Relaxed crystal structures

Hf3TaFe4 (P4/mmm), relaxed in OFR2:
{"group": "P4/mmm", "cell": {"a": 3.091, "c": 12.363}, "sites": [["Hf", "1a", 0, 0, 0], ["Hf", "2g", 0, 0, 0.2525], ["Ta", "1b", 0, 0, 0.5], ["Fe", "2h", 0.5, 0.5, 0.1264], ["Fe", "2h", 0.5, 0.5, 0.3825]]}
